Relaxed structures: P-3m1 MgBr2(0001) on Pnma Ca2GeO4(100)

8 cells of MgBr2(0001) on 3 of Ca2GeO4(100), with [1-100] along [010]; the film is strained by +2.7% and +2.2% in the plane and −1.6% along its normal. The learned potential PET-MAD placed the film on the substrate, for up to three pairs of terminations. DFT then relaxed up to 6 Å on each side of the interface, with the rest of the substrate held and the rest of the film rigid, and the same atoms of each slab alone.

The interface (48 Br, 48 Ca, 24 Ge, 24 Mg and 96 O atoms), relaxed in r2SCAN+rVV10:
240
Lattice="0 6.7692 0 -15.7114 0 0 0 0 53.76" pbc="T T F"
Ca -12.921 1.692 7.166
Ca -7.684 1.692 7.166
Ca -2.446 1.692 7.166
O -11.994 3.599 7.548
O -6.757 3.599 7.548
O -1.52 3.599 7.548
O -11.994 6.556 7.552
O -6.757 6.556 7.552
O -1.52 6.556 7.552
Ge -12.657 5.076 8.257
Ge -7.42 5.076 8.257
Ge -2.183 5.076 8.257
O -14.374 5.077 8.455
O -9.137 5.077 8.455
O -3.9 5.077 8.455
O -14.227 1.69 8.86
O -8.989 1.69 8.86
O -3.752 1.69 8.86
Ca -15.664 3.426 9.36
Ca -10.427 3.426 9.36
Ca -5.19 3.426 9.36
Ca -15.664 6.723 9.364
Ca -10.427 6.723 9.364
Ca -5.19 6.723 9.364
O -11.895 5.074 9.885
O -6.658 5.074 9.885
O -1.421 5.074 9.885
O -11.706 1.692 10.372
O -6.468 1.692 10.372
O -1.231 1.692 10.372
Ge -13.44 1.691 10.49
Ge -8.203 1.691 10.49
Ge -2.966 1.691 10.49
O -14.208 0.299 11.241
O -8.97 0.299 11.241
O -3.733 0.299 11.241
O -14.209 3.083 11.239
O -8.972 3.083 11.239
O -3.735 3.083 11.239
Ca -13.112 5.076 11.824
Ca -7.875 5.076 11.824
Ca -2.638 5.076 11.824
Ca -10.516 1.692 12.505
Ca -5.279 1.692 12.505
Ca -0.042 1.692 12.505
O -11.606 3.677 13.146
O -6.369 3.677 13.146
O -1.132 3.677 13.146
O -11.606 6.477 13.146
O -6.369 6.477 13.146
O -1.132 6.477 13.146
Ge -10.835 5.077 13.916
Ge -5.597 5.077 13.916
Ge -0.36 5.077 13.916
O -14.325 5.077 13.955
O -9.088 5.077 13.955
O -3.851 5.077 13.955
O -14.601 1.692 14.482
O -9.364 1.692 14.482
O -4.126 1.692 14.482
Ca -13.093 0 15.01
Ca -7.856 0 15.01
Ca -2.619 0 15.01
Ca -13.093 3.385 15.01
Ca -7.856 3.385 15.01
Ca -2.619 3.385 15.01
O -11.585 5.077 15.538
O -6.348 5.077 15.538
O -1.111 5.077 15.538
Ge -15.351 1.692 16.104
O -11.861 1.692 16.065
Ge -10.114 1.692 16.104
O -6.623 1.692 16.065
Ge -4.877 1.692 16.104
O -1.386 1.692 16.065
O -14.58 0.292 16.874
O -9.342 0.292 16.874
O -4.105 0.292 16.874
O -14.58 3.092 16.874
O -9.342 3.092 16.874
O -4.105 3.092 16.874
Ca -15.669 5.077 17.515
Ca -10.432 5.077 17.515
Ca -5.195 5.077 17.515
Ca -13.051 1.692 18.182
Ca -7.814 1.692 18.182
Ca -2.577 1.692 18.182
O -11.961 3.677 18.823
O -6.724 3.677 18.823
O -1.487 3.677 18.823
O -11.961 6.477 18.823
O -6.724 6.477 18.823
O -1.487 6.477 18.823
O -14.479 5.077 19.632
Ge -12.733 5.077 19.593
O -9.242 5.077 19.632
Ge -7.495 5.077 19.593
O -4.005 5.077 19.632
Ge -2.258 5.077 19.593
O -14.204 1.692 20.159
O -8.966 1.692 20.159
O -3.729 1.692 20.159
Ca -10.474 0 20.687
Ca -5.237 0 20.687
Ca 0 0 20.687
Ca -10.474 3.385 20.687
Ca -5.237 3.385 20.687
Ca 0 3.385 20.687
O -11.982 5.077 21.215
O -6.745 5.077 21.215
O -1.508 5.077 21.215
O -11.706 1.692 21.742
O -6.469 1.692 21.742
O -1.232 1.692 21.742
Ge -13.453 1.692 21.781
Ge -8.216 1.692 21.781
Ge -2.979 1.692 21.781
O -14.225 0.292 22.551
O -8.987 0.292 22.551
O -3.75 0.292 22.551
O -14.225 3.092 22.551
O -8.987 3.092 22.551
O -3.75 3.092 22.551
Ca -13.135 5.077 23.192
Ca -7.898 5.077 23.192
Ca -2.66 5.077 23.192
Ca -10.495 1.693 23.871
Ca -5.256 1.693 23.87
Ca -0.018 1.693 23.871
O -11.591 3.683 24.456
O -6.352 3.684 24.457
O -1.114 3.685 24.465
O -11.592 6.474 24.456
O -6.352 6.472 24.456
O -1.114 6.471 24.465
Ge -10.829 5.078 25.209
Ge -5.588 5.078 25.21
Ge -0.345 5.078 25.22
O -14.321 5.078 25.334
O -9.093 5.078 25.351
O -3.852 5.079 25.356
O -14.523 1.695 25.822
O -9.279 1.696 25.816
O -4.031 1.694 25.808
Ca -13.051 0.047 26.344
Ca -7.806 0.05 26.344
Ca -2.556 0.05 26.345
Ca -13.05 3.341 26.345
Ca -7.806 3.339 26.346
Ca -2.557 3.339 26.345
O -11.628 5.079 26.83
O -6.383 5.079 26.833
O -1.127 5.078 26.849
O -11.761 1.694 27.261
O -6.513 1.694 27.257
O -1.287 1.696 27.281
Ge -10.041 1.694 27.444
Ge -4.792 1.694 27.434
Ge -15.278 1.694 27.453
O -14.609 0.222 28.169
O -9.364 0.23 28.165
O -4.112 0.234 28.158
O -14.607 3.165 28.172
O -9.366 3.158 28.168
O -4.113 3.154 28.16
Ca -10.287 5.079 28.487
Ca -5.016 5.08 28.472
Ca -15.538 5.079 28.555
Br -15.525 1.724 31.23
Br -13.523 5.146 31.224
Br -1.764 5.14 31.194
Br -11.562 1.727 31.257
Br -7.657 1.73 31.314
Br -3.75 1.729 31.277
Br -9.607 5.155 31.411
Br -5.734 5.153 31.381
Mg -13.554 2.854 32.646
Mg -1.765 2.837 32.668
Mg -15.507 6.292 32.724
Mg -9.624 2.831 32.758
Mg -5.689 2.819 32.768
Mg -11.616 6.306 32.805
Mg -3.707 6.325 32.774
Mg -7.667 6.342 32.873
Br -15.516 4.015 34.134
Br -13.573 0.636 34.214
Br -1.744 0.612 34.217
Br -11.628 4.002 34.194
Br -7.653 4.01 34.242
Br -3.689 4.028 34.172
Br -9.651 0.64 34.299
Br -5.671 0.624 34.298
Br -15.515 1.753 37.467
Br -11.587 1.753 37.467
Br -7.659 1.753 37.467
Br -3.732 1.753 37.467
Br -13.551 5.138 37.467
Br -9.623 5.138 37.467
Br -5.695 5.138 37.467
Br -1.768 5.138 37.467
Mg -13.551 2.882 38.931
Mg -9.623 2.882 38.931
Mg -5.695 2.882 38.931
Mg -1.767 2.882 38.931
Mg -15.515 6.266 38.931
Mg -11.587 6.266 38.931
Mg -7.659 6.266 38.931
Mg -3.731 6.266 38.931
Br -13.551 0.626 40.394
Br -9.623 0.626 40.394
Br -5.695 0.626 40.394
Br -1.768 0.626 40.394
Br -15.515 4.011 40.394
Br -11.587 4.011 40.394
Br -7.659 4.011 40.394
Br -3.732 4.011 40.394
Br -15.521 1.744 43.644
Br -11.593 1.744 43.644
Br -7.665 1.744 43.644
Br -3.737 1.744 43.644
Br -13.557 5.129 43.644
Br -9.629 5.129 43.644
Br -5.701 5.129 43.644
Br -1.774 5.129 43.644
Mg -13.56 2.871 45.108
Mg -9.632 2.871 45.108
Mg -5.704 2.871 45.108
Mg -1.776 2.871 45.108
Mg -15.524 6.256 45.108
Mg -11.596 6.256 45.108
Mg -7.668 6.256 45.108
Mg -3.74 6.256 45.108
Br -13.557 0.617 46.58
Br -9.629 0.617 46.58
Br -5.701 0.617 46.58
Br -1.773 0.617 46.58
Br -15.521 4.001 46.58
Br -11.593 4.001 46.58
Br -7.665 4.001 46.58
Br -3.737 4.001 46.58

The strained slab of P-3m1 MgBr2(0001) alone (48 Br and 24 Mg atoms), relaxed in r2SCAN+rVV10:
72
Lattice="0 6.7692 0 -15.7114 0 0 0 0 28.8" pbc="T T F"
Br -15.511 1.752 6.757
Br -11.584 1.752 6.757
Br -7.656 1.752 6.757
Br -3.728 1.752 6.757
Br -13.548 5.136 6.757
Br -9.62 5.136 6.757
Br -5.692 5.136 6.757
Br -1.764 5.136 6.757
Mg -13.549 2.882 8.228
Mg -9.621 2.882 8.228
Mg -5.693 2.882 8.228
Mg -1.765 2.882 8.228
Mg -15.513 6.267 8.228
Mg -11.585 6.267 8.228
Mg -7.657 6.267 8.228
Mg -3.729 6.267 8.228
Br -13.548 0.623 9.691
Br -9.62 0.623 9.691
Br -5.692 0.623 9.691
Br -1.765 0.623 9.691
Br -15.512 4.008 9.691
Br -11.584 4.008 9.691
Br -7.656 4.008 9.691
Br -3.729 4.008 9.691
Br -15.509 1.75 12.93
Br -11.581 1.75 12.93
Br -7.653 1.75 12.93
Br -3.725 1.75 12.93
Br -13.545 5.134 12.93
Br -9.617 5.134 12.93
Br -5.689 5.134 12.93
Br -1.761 5.134 12.93
Mg -13.545 2.878 14.394
Mg -9.617 2.878 14.394
Mg -5.689 2.878 14.394
Mg -1.761 2.878 14.394
Mg -15.509 6.263 14.394
Mg -11.581 6.263 14.394
Mg -7.653 6.263 14.394
Mg -3.725 6.263 14.394
Br -13.545 0.622 15.857
Br -9.617 0.622 15.857
Br -5.689 0.622 15.857
Br -1.761 0.622 15.857
Br -15.509 4.007 15.857
Br -11.581 4.007 15.857
Br -7.653 4.007 15.857
Br -3.725 4.007 15.857
Br -15.515 1.74 19.107
Br -11.587 1.74 19.107
Br -7.659 1.74 19.107
Br -3.731 1.74 19.107
Br -13.551 5.125 19.107
Br -9.623 5.125 19.107
Br -5.695 5.125 19.107
Br -1.767 5.125 19.107
Mg -13.554 2.868 20.57
Mg -9.626 2.868 20.57
Mg -5.698 2.868 20.57
Mg -1.77 2.868 20.57
Mg -15.518 6.252 20.57
Mg -11.59 6.252 20.57
Mg -7.662 6.252 20.57
Mg -3.734 6.252 20.57
Br -13.55 0.613 22.043
Br -9.623 0.613 22.043
Br -5.695 0.613 22.043
Br -1.767 0.613 22.043
Br -15.514 3.998 22.043
Br -11.586 3.998 22.043
Br -7.659 3.998 22.043
Br -3.731 3.998 22.043
